Relaxed surfaces of GdScBi10Sr12Cu12S36 (Pm)

Miller indices refer to the conventional cell with roughly a = 10.5 Å, b = 11.9 Å, c = 13.0 Å, beta = 90.0°. A slab's termination, or an adsorbate's site, needn't be the most stable one. Unless it was free, the lattice is the bulk crystal's, which may come from another functional.

A (011) slab (20 Bi, 24 Cu, 2 Gd, 72 S, 2 Sc and 24 Sr atoms, net moment 14 μB), relaxed in r2SCAN with the first 72 atoms held:
144
Lattice="10.5019 0 0 0.0081 17.6048 0 0 0 32.4316" pbc="T T F"
Bi 0.199 1.539 11.945
Gd 5.059 10.359 11.929
S 6.292 4.432 11.988
S 9.554 13.051 11.967
S 9.996 4.301 12.112
S 5.797 13.039 12.119
S 7.994 0.936 12.501
Sr 8.245 6.783 12.535
S 7.804 9.757 12.484
Sr 7.551 15.534 12.544
Cu 8.058 3.294 13.027
Cu 7.729 12.022 12.954
Cu 2.806 2.729 13.546
Cu 2.431 11.466 13.462
Sr 2.259 8.069 14.04
Sr 2.999 16.862 14.049
S 2.747 5.091 14.079
S 2.533 13.875 14.088
S 0.47 10.541 14.313
S 4.744 1.74 14.473
S 4.2 10.422 14.547
S 1.035 1.598 14.598
Bi 5.449 4.488 14.634
Bi 10.328 13.279 14.601
Bi 0.203 4.234 14.87
S 6.294 7.125 14.911
Bi 5.073 13.028 14.878
S 9.491 15.932 14.907
S 9.996 6.986 15.039
S 5.78 15.785 15.042
S 8.004 3.631 15.425
Sr 8.245 9.466 15.445
S 7.784 12.446 15.401
Sr 7.543 0.65 15.495
Cu 8.055 5.989 15.958
Cu 7.726 14.796 15.954
Cu 2.812 5.43 16.473
Cu 2.471 14.231 16.475
Sr 2.257 10.774 16.931
Sr 2.979 1.954 16.989
S 2.747 7.789 17.006
S 2.533 16.581 17.024
S 4.744 4.429 17.397
S 0.526 13.245 17.384
S 1.037 4.302 17.514
S 4.239 13.094 17.524
Bi 5.449 7.187 17.562
Bi 10.328 16.022 17.575
Bi 0.203 6.932 17.796
S 6.292 9.821 17.831
Bi 5.073 15.725 17.803
S 5.789 0.872 18.016
S 9.546 1.024 18.016
S 9.996 9.686 17.952
S 7.784 15.157 18.341
Sr 7.566 3.351 18.391
S 8.004 6.33 18.352
Sr 8.246 12.169 18.376
Cu 8.058 8.692 18.882
Cu 7.729 17.562 18.962
Cu 2.806 8.13 19.403
Cu 2.431 17.01 19.475
S 2.402 1.668 19.942
Sr 2.979 4.635 19.897
S 2.741 10.49 19.924
Sr 2.257 13.496 19.884
S 4.744 7.126 20.314
S 0.47 16.087 20.328
S 1.035 6.989 20.446
S 4.2 15.845 20.428
Sc 10.279 1.036 20.525
Bi 5.449 9.886 20.482
S 2.866 17.428 8.111
Cu 2.437 6.381 8.198
S 2.394 8.641 8.15
Cu 2.936 15.156 8.164
Sr 2.222 2.74 8.366
Sr 3.078 11.503 8.388
S 4.85 13.952 8.507
S 0.493 5.217 8.555
S 4.165 5.041 8.706
S 1.185 13.829 8.659
Bi 10.282 7.929 8.932
Bi 5.578 16.561 8.868
Bi 0.377 16.323 9.029
S 6.339 1.831 9.059
Bi 5.041 7.501 9.087
S 10.083 1.611 9.232
S 5.734 10.413 9.287
S 9.556 10.586 9.322
Cu 8.1 0.466 9.516
Sr 8.369 4.034 9.563
S 7.714 7.048 9.639
Sr 7.501 12.782 9.572
S 8.111 15.78 9.597
Cu 7.686 9.452 10.135
Cu 2.824 0.014 10.464
Cu 2.456 8.87 10.521
Sr 2.244 5.321 11.137
Sr 3.022 14.068 11.13
S 2.75 2.342 11.192
S 2.41 11.124 11.194
S 4.819 16.597 11.362
S 0.449 7.964 11.467
Bi 5.585 1.851 11.603
S 4.217 7.708 11.563
S 1.069 16.444 11.555
Sc 10.218 10.595 11.741
Gd 5.001 0.817 20.727
S 9.535 3.593 20.815
Bi 0.336 9.571 20.824
S 6.318 12.584 20.863
S 5.739 3.548 21.007
S 10.063 12.435 21.077
S 7.781 0.302 21.227
S 8.001 9.087 21.236
Sr 7.509 6.106 21.284
Sr 8.291 14.956 21.297
Cu 7.735 2.557 21.903
Cu 8.069 11.415 21.966
Cu 2.395 1.975 22.285
S 2.465 4.386 22.796
S 2.835 13.245 22.838
Sr 3.124 7.396 22.869
Cu 2.844 10.955 22.922
Sr 2.196 16.249 22.854
S 0.404 0.999 22.995
S 4.834 9.823 23.197
S 4.187 0.876 23.289
Bi 10.291 3.892 23.3
S 1.082 9.59 23.372
Bi 5.621 12.71 23.385
Bi 5.015 3.529 23.542
Bi 0.325 12.461 23.573
S 9.417 6.359 23.669
S 6.427 15.217 23.735
S 5.745 6.231 23.904
S 10.093 15.072 23.953
Sr 8.33 17.52 24.045
Sr 7.483 8.686 24.06
Cu 7.68 5.042 24.217
S 7.648 2.781 24.27
S 8.098 11.61 24.319
Cu 8.162 13.881 24.26

A (011) slab (20 Bi, 24 Cu, 2 Gd, 72 S, 2 Sc and 24 Sr atoms, net moment 14 μB), relaxed in r2SCAN with the first 72 atoms held:
144
Lattice="10.5019 0 0 0.0081 17.6048 0 0 0 32.5059" pbc="T T F"
Bi 0.203 4.234 11.94
Bi 5.073 13.028 11.949
S 6.294 7.125 11.981
S 9.491 15.932 11.977
S 9.996 6.986 12.11
S 5.78 15.785 12.112
S 8.004 3.631 12.495
Sr 8.245 9.466 12.515
S 7.784 12.446 12.471
Sr 7.543 0.65 12.565
Cu 8.055 5.989 13.028
Cu 7.726 14.796 13.024
Cu 2.812 5.43 13.544
Cu 2.471 14.231 13.545
Sr 2.257 10.774 14.002
Sr 2.979 1.954 14.059
S 2.747 7.789 14.076
S 2.533 16.581 14.094
S 4.744 4.429 14.467
S 0.526 13.245 14.454
S 1.037 4.302 14.584
Bi 5.449 7.187 14.632
S 4.239 13.094 14.594
Bi 10.328 16.022 14.646
Bi 0.203 6.932 14.866
S 6.292 9.821 14.902
Bi 5.073 15.725 14.874
S 9.996 9.686 15.022
S 5.789 0.872 15.086
S 9.546 1.024 15.087
S 8.004 6.33 15.423
Sr 8.246 12.169 15.447
S 7.784 15.157 15.411
Sr 7.566 3.351 15.461
Cu 8.058 8.692 15.952
Cu 7.729 17.562 16.032
Cu 2.806 8.13 16.473
Cu 2.431 17.01 16.545
S 2.402 1.668 17.013
Sr 2.979 4.635 16.967
S 2.741 10.49 16.995
Sr 2.257 13.496 16.955
S 4.744 7.126 17.384
S 0.47 16.087 17.398
S 1.035 6.989 17.516
S 4.2 15.845 17.498
Sc 10.279 1.036 17.595
Bi 5.449 9.886 17.552
Gd 5.051 0.844 17.773
S 9.546 3.536 17.811
Bi 0.199 9.629 17.789
S 6.292 12.522 17.831
S 5.789 3.524 17.963
S 9.996 12.391 17.956
S 7.796 0.242 18.328
S 7.994 9.025 18.345
Sr 7.543 6.018 18.388
Sr 8.245 14.872 18.378
Cu 7.721 2.507 18.798
Cu 8.058 11.383 18.871
Cu 2.423 1.951 19.306
Cu 2.806 10.818 19.39
S 2.525 4.359 19.932
Sr 2.991 7.347 19.893
S 2.747 13.18 19.923
Sr 2.259 16.159 19.884
S 0.462 1.026 20.157
S 4.744 9.829 20.317
S 4.192 0.906 20.39
Bi 10.32 3.764 20.444
S 1.035 9.687 20.442
Bi 5.449 12.577 20.478
S 2.844 2.505 8.105
Cu 2.924 0.229 8.167
Cu 2.337 9.036 8.193
Sr 2.21 5.472 8.342
S 2.346 11.257 8.266
Sr 3.002 14.165 8.359
S 0.379 8.047 8.532
S 4.837 16.604 8.508
S 4.113 7.784 8.626
S 1.172 16.512 8.671
Bi 5.572 1.631 8.865
Bi 0.364 1.42 9.035
S 6.33 4.501 9.05
S 9.616 13.032 8.993
Gd 4.992 10.257 9.12
Sc 10.353 10.48 9.089
S 5.697 12.969 9.116
S 10.077 4.311 9.212
Cu 7.695 11.944 9.287
S 7.788 9.719 9.418
Cu 8.103 3.146 9.499
Sr 8.347 6.73 9.537
S 8.088 0.849 9.592
Sr 7.465 15.411 9.577
Cu 2.816 2.711 10.452
Cu 2.406 11.44 10.549
Sr 2.27 7.993 11.146
Sr 3.03 16.776 11.131
S 2.755 5.039 11.169
S 2.533 13.829 11.195
S 4.808 1.694 11.359
S 0.475 10.513 11.48
S 1.064 1.539 11.56
Bi 5.579 4.539 11.597
S 4.192 10.396 11.641
Bi 10.227 13.288 11.649
Bi 4.94 3.468 20.816
S 9.461 6.479 20.848
Bi 0.328 12.271 20.811
S 6.304 15.285 20.861
S 5.711 6.316 21.07
S 10.054 15.121 21.059
S 7.776 3.002 21.215
S 8 11.801 21.239
Sr 8.269 0.05 21.268
Sr 7.495 8.846 21.293
Cu 7.717 5.322 21.963
Cu 8.053 14.127 21.965
Sr 2.164 1.335 22.782
S 2.438 7.137 22.849
S 2.828 15.947 22.831
Cu 2.427 4.849 22.913
Sr 3.094 10.132 22.864
Cu 2.838 13.659 22.912
S 0.441 3.713 23.17
S 4.823 12.528 23.195
S 4.202 3.498 23.371
Bi 10.19 6.623 23.362
S 1.062 12.31 23.37
Bi 5.569 15.445 23.368
Bi 4.983 6.346 23.577
Bi 0.277 15.151 23.566
S 6.397 0.323 23.713
S 9.368 9.111 23.732
S 10.06 0.178 23.89
S 5.703 8.971 23.945
Sr 8.295 2.629 24.055
Sr 7.474 11.431 24.072
Cu 8.142 16.594 24.229
S 7.672 5.516 24.317
Cu 7.628 7.781 24.255
S 8.101 14.329 24.318

A (11-1) slab (20 Bi, 24 Cu, 2 Gd, 72 S, 2 Sc and 24 Sr atoms, net moment 14 μB), relaxed in r2SCAN with the first 82 atoms held:
144
Lattice="15.8968 0 0 -6.9326 15.1516 0 0 0 31.8045" pbc="T T F"
S 7.24 2.267 12.042
S 1.679 2.59 11.995
S -4.636 10.28 12.188
Bi 15.531 0.741 12.314
S 5.825 10.204 12.419
S 6.603 13.877 12.615
Bi 3.864 8.159 12.743
S 1.261 13.939 12.933
Cu 12.202 0.575 13.128
S 1.818 6.309 13.077
S 12.275 6.539 13.107
Sr 7.466 5.004 13.4
Cu 0.646 8.312 13.403
S 4.305 0.13 13.537
Sr 3.96 12.558 13.466
Sc 9.101 1.155 13.569
S 13.733 2.464 13.641
S 8.638 7.772 13.684
Bi -2.59 9.138 13.688
S 2.177 10.152 13.775
Sr -0.968 5.228 13.911
Sr -4.435 12.879 13.865
Cu 5.944 1.959 13.952
Cu 10.096 9.654 14.131
S 10.057 3.556 14.16
S 4.708 3.902 14.255
S -1.648 11.647 14.434
Bi 2.621 2.108 14.56
S 8.808 11.564 14.663
S 0.661 0.064 14.886
S 10.976 0.06 15.024
Bi 6.854 9.527 14.991
S 4.801 7.677 15.319
Cu -0.624 1.973 15.435
S -0.626 7.91 15.359
Sr 10.439 6.34 15.647
Cu 3.637 9.684 15.646
S 7.367 1.445 15.699
Sr 6.949 13.929 15.674
Bi 12.034 2.462 15.859
S 0.838 3.838 15.897
S 11.627 9.129 15.928
Bi 0.393 10.507 15.934
S 5.166 11.52 16.022
Cu 8.762 3.249 16.071
Sr -1.432 14.253 16.103
Sr 2.026 6.598 16.161
Cu -2.823 11.016 16.37
S 13.091 5.063 16.455
S 7.661 5.254 16.475
S 1.336 13.004 16.686
Gd 5.617 3.437 16.815
S -4.095 12.934 16.914
S 3.661 1.48 17.142
Bi 9.839 10.888 17.236
S 14.106 1.342 17.37
S 7.785 9.039 17.562
S 2.355 9.283 17.595
Cu 2.441 3.382 17.74
Sr 0.998 0.156 17.939
Sr -2.442 7.719 17.914
Cu 6.625 11.048 17.897
S 10.266 2.857 18.018
Bi -0.825 3.852 18.143
S 3.803 5.208 18.149
S -1.288 10.504 18.172
Bi 3.381 11.874 18.18
Sr 8.47 0.46 18.335
S 8.157 12.881 18.26
Cu 11.806 4.677 18.4
Sr 4.997 7.957 18.394
Cu 0.163 12.386 18.623
S 10.638 6.689 18.729
S 0.302 6.367 18.777
S 4.323 14.379 18.923
Bi 8.593 4.84 19.049
S -1.113 14.303 19.153
S 6.597 2.824 19.349
Bi -3.074 12.258 19.478
S 1.256 2.887 19.667
S 10.777 10.408 19.811
Cu 5.265 4.674 19.863
S 5.27 7.929 7.757
Cu 3.565 7.207 9.042
Bi 7.006 6.737 9.099
S 7.187 12.58 9.131
S 2.596 5.195 9.162
Sr 0.5 3.22 9.434
Sr 5.318 10.359 9.446
S 14.44 1.156 9.73
S 4.321 1.364 9.714
Cu 8.55 14.26 9.771
S 8.222 8.875 9.863
Gd 5.564 14.407 10.21
S 2.772 8.975 10.302
S 3.49 12.622 10.287
Bi 0.984 6.795 10.576
S -1.272 5.071 10.743
Cu 2.576 0.684 10.943
S 9.349 5.209 10.883
S -5.605 13.985 11.197
Sr 4.231 3.838 11.253
Cu 2.688 14.424 11.321
Bi 5.854 0.201 11.364
S 10.751 1.165 11.422
S 5.743 6.411 11.428
Sr 1.06 11.261 11.363
Cu -1.985 7.038 11.549
Bi 10.19 7.526 11.485
S -0.816 8.957 11.591
Sr 8.523 11.56 11.552
Sr 11.856 3.849 11.693
Cu 7.145 8.336 11.881
S 5.441 10.645 19.919
Sc 2.298 5.312 20.099
Sr 0.665 9.076 20.124
Sr 3.918 1.482 20.211
S 13.285 4.048 20.217
Cu -1.406 5.955 20.286
S 6.688 6.575 20.367
S 1.662 11.829 20.375
Sr 11.37 1.803 20.466
Bi 6.705 12.802 20.514
Cu 2.814 13.752 20.458
S -4.797 14.25 20.519
Sr 8.194 9.187 20.594
Cu 9.941 12.341 20.808
S 2.988 7.509 20.872
S -2.179 7.919 21.048
Bi 11.467 6.208 21.232
S 8.883 0.465 21.452
S 9.663 4.06 21.514
S 3.957 4.158 21.747
Bi -0.177 13.916 21.651
Cu -3.142 13.99 22.032
S -2.209 11.921 22.12
S 8.268 11.687 22.157
Sr 7.115 2.728 22.315
Sr -3.988 9.75 22.383
Bi 5.212 6.279 22.564
S 9.834 7.769 22.641
S 5.148 0.527 22.718
Cu 8.748 5.814 22.761
S 6.982 5.112 23.958

A (111) slab (20 Bi, 24 Cu, 2 Gd, 72 S, 2 Sc and 24 Sr atoms, net moment 14 μB), relaxed in r2SCAN with the first 79 atoms held:
144
Lattice="15.8968 0 0 6.9432 15.1579 0 0 0 31.7323" pbc="T T F"
S 10.981 2.38 12.02
S 11.744 9.715 12.192
Sc 9.106 4.175 12.326
S 6.317 9.787 12.418
S 7.246 6.042 12.614
Bi 20.25 11.835 12.742
S 17.581 6.232 12.878
S 12.768 13.452 13.107
S 18.204 13.692 13.069
Cu 5.949 4.203 13.216
Sr 4.501 7.429 13.42
Cu 17.039 11.678 13.404
Sr 7.946 14.992 13.443
S 13.738 4.712 13.522
S 7.372 2.416 13.561
Bi 2.627 3.732 13.627
Bi 13.797 10.856 13.685
S 9.12 12.223 13.683
S 18.571 9.841 13.761
Cu 15.278 2.893 13.908
Sr 11.941 7.112 13.852
Sr 15.419 14.78 13.895
Cu 10.58 10.346 14.125
S 14.111 0.884 14.236
S 3.666 1.15 14.254
S 14.729 8.347 14.432
Bi 12.039 2.74 14.538
S 10.062 4.752 14.73
S 9.299 8.43 14.663
Bi 7.337 10.467 14.989
S 4.713 4.826 15.082
Cu 8.768 2.912 15.334
S 15.751 12.082 15.345
S 21.192 12.323 15.314
Cu 20.017 10.314 15.641
Sr 7.472 6.091 15.669
Sr 10.904 13.601 15.679
Gd 5.622 2.338 15.842
S 16.74 3.337 15.777
S 10.271 1.003 15.879
Bi 16.782 9.485 15.925
S 12.109 10.854 15.929
S 5.655 8.478 16.012
Sr 14.934 5.74 16.102
Sr 18.405 13.394 16.148
Cu 2.446 1.491 16.218
Cu 13.568 8.971 16.37
S 13.546 14.963 16.46
S 17.72 6.977 16.68
S 8.205 14.709 16.662
Bi 15.077 1.348 16.82
S 12.28 7.056 16.898
S 13.096 3.403 17.122
Bi 10.324 9.099 17.233
S 7.666 3.473 17.301
S 18.745 10.71 17.595
S 8.279 10.944 17.552
Cu 11.811 1.498 17.672
Sr 10.445 4.707 17.886
Cu 7.106 8.94 17.892
Sr 13.892 12.268 17.91
S 3.808 1.964 18.028
Bi 8.599 0.996 18.114
S 20.212 14.788 18.132
Bi 3.87 8.122 18.17
S 15.1 9.49 18.166
Cu 5.27 0.197 18.34
S 8.644 7.109 18.258
Sr 2.031 4.369 18.351
Sr 5.512 12.036 18.395
Cu 16.548 7.606 18.609
S 16.569 13.558 18.692
S 10.986 13.435 18.752
S 4.806 5.611 18.924
Sc 2.168 0.071 19.057
S 15.276 5.683 19.149
S 16.204 1.938 19.345
Bi 13.312 7.731 19.474
S 10.643 2.128 19.61
S 5.788 12.137 7.739
Cu 19.98 12.829 9.031
S 7.82 7.483 9.069
Bi 7.504 13.323 9.124
S 18.983 14.822 9.172
Sr 9.957 1.629 9.446
Sr 5.851 9.728 9.435
S 13.575 3.551 9.681
Cu 9.085 5.765 9.833
S 8.698 11.159 9.867
S 8.154 3.701 9.977
Bi 6.197 5.74 10.162
S 4.069 7.471 10.335
S 19.19 11.055 10.28
Bi 17.365 13.216 10.566
S 15.113 14.91 10.717
S 9.841 14.814 10.913
Cu 11.894 4.214 10.994
Sr 13.612 1.067 11.268
Bi 15.19 4.662 11.285
Cu 3.175 5.621 11.322
Sr 17.476 8.797 11.315
S 10.681 6.033 11.374
S 22.117 13.619 11.44
S 4.342 3.71 11.454
Bi 10.689 12.502 11.499
Cu 14.396 12.956 11.542
Sr 9.051 8.496 11.594
S 15.569 11.043 11.586
Sr 5.421 1.025 11.709
S 16.444 2.508 11.872
Cu 7.604 11.687 11.884
S 11.407 9.749 19.694
Cu 14.93 0.142 19.889
S 5.938 9.378 19.914
Sr 17.009 10.865 20.107
S 6.809 0.805 20.19
Sr 13.395 3.361 20.158
S 7.375 13.498 20.271
Cu 14.924 14.05 20.26
Bi 18.624 14.663 20.285
S 18.059 8.147 20.364
Sr 4.87 3.009 20.466
S 11.573 5.784 20.5
Cu 3.297 6.205 20.477
Bi 7.215 7.232 20.507
Sr 8.787 10.867 20.497
Cu 10.555 7.796 20.659
S 14.188 12.095 21.063
S 19.551 12.28 21.081
Bi 11.885 13.819 21.22
S 3.088 0.712 21.352
S 2.413 4.346 21.478
S 13.656 0.767 21.735
Bi 16.199 6.045 21.658
Cu 13.233 5.981 22.021
S 8.864 8.375 22.045
S 14.153 8.068 22.108
Cu 8.799 14.013 22.234
Sr 16.522 2.003 22.414
Sr 12.382 10.258 22.377
Gd 21.635 13.62 22.388
S 10.3 12.245 22.59
S 14.589 4.298 22.708
S 7.458 14.656 23.95
